Relaxed structures: GaAs0.75Sb0.25/In0.3125Al0.6875As on GaAs0.75Sb0.25(001)

Each layer is strained to the substrate's lattice, and an alloy is one quasirandom cell.

A superlattice of the two layers (Al15As42Ga24In9Sb6), relaxed in r2SCAN:
96
Lattice="8.1544 0 0 0 8.1544 0 0 0 34.759" pbc="T T T"
Ga 0.018 0.011 0.722
Ga 0.098 4.068 0.678
Ga 3.974 4.095 0.739
Ga 4.061 8.141 0.805
As 2.009 0.002 2.162
As 6.147 0.025 2.168
As 2.01 4.074 2.175
Sb 6.138 4.065 2.18
Ga 1.956 6.12 3.518
Ga 2.025 2.031 3.572
Ga 6.228 6.216 3.625
Ga 6.124 1.954 3.702
As 0.048 2.023 5.04
As 4.025 2.017 5.031
As 0.059 6.134 5.046
Sb 4.048 6.131 5.037
Ga 0.105 0.006 6.446
Ga 0.086 4.074 6.43
Ga 3.966 0.091 6.522
Ga 3.983 3.981 6.498
As 2.017 0.019 7.956
Sb 6.129 0.018 7.96
As 2.018 4.064 7.954
Sb 6.128 4.062 7.967
Ga 2.034 6.137 9.345
Ga 2.018 2.025 9.364
Ga 6.114 6.121 9.534
Ga 6.131 2.037 9.557
As 0.053 2.019 10.839
As 4.022 2.026 10.822
As 0.051 6.142 10.842
As 4.02 6.138 10.827
Ga 0.106 4.065 12.167
Ga 3.964 4.08 12.174
Ga 0.026 0.023 12.277
Ga 4.046 0.009 12.256
As 2.027 4.058 13.649
Sb 6.12 4.075 13.624
As 2.045 0.028 13.683
As 6.106 0.032 13.653
Ga 1.985 6.111 14.992
Ga 2.055 2.053 15.107
Ga 6.182 6.212 15.088
Ga 6.091 1.978 15.167
As 0.041 6.137 16.443
As 0.015 2.02 16.477
As 4.055 2.114 16.58
Sb 4.045 6.049 16.557
In 0.023 4.087 18.053
In 0.06 8.143 18.089
In 4.021 0.073 18.19
Al 4.05 3.991 18.161
As 6.044 4.143 19.557
As 6.146 8.071 19.648
As 2.104 4.049 19.673
As 2.009 0.013 19.815
Al 6.106 6.09 21.04
Al 2.03 2.06 21.143
In 6.134 2.052 21.112
Al 2.05 6.081 21.097
As 4.104 6.105 22.469
As 8.13 6.091 22.459
As 0.094 2.045 22.629
As 3.993 2.037 22.599
Al 4.089 4.106 23.907
Al 8.146 4.112 23.925
Al 4.086 8.114 23.904
Al 8.148 8.104 23.921
As 2.046 4.189 25.245
As 6.111 4.076 25.317
As 2.055 8.038 25.267
As 6.101 8.147 25.337
In 2.062 2.05 26.732
Al 6.098 2.052 26.734
Al 2.059 6.099 26.734
Al 6.098 6.096 26.729
As 4.07 6.01 28.137
As 0.009 6.107 28.052
As 8.055 2.039 28.171
As 4.182 2.138 28.258
In 0.009 4.114 29.722
Al 4.079 4.116 29.703
In 4.087 8.112 29.685
In 8.151 8.11 29.703
As 2.15 4.086 31.244
As 6.012 4.209 31.188
As 6.112 8.034 31.286
As 2.05 8.151 31.296
Al 2.073 2.038 32.639
In 6.084 2.069 32.669
Al 2.061 6.121 32.66
Al 6.097 6.095 32.727
As 0.111 2.039 34.081
As 0.024 6.113 34.06
As 4.055 6.132 34.111
As 3.967 2.026 34.178
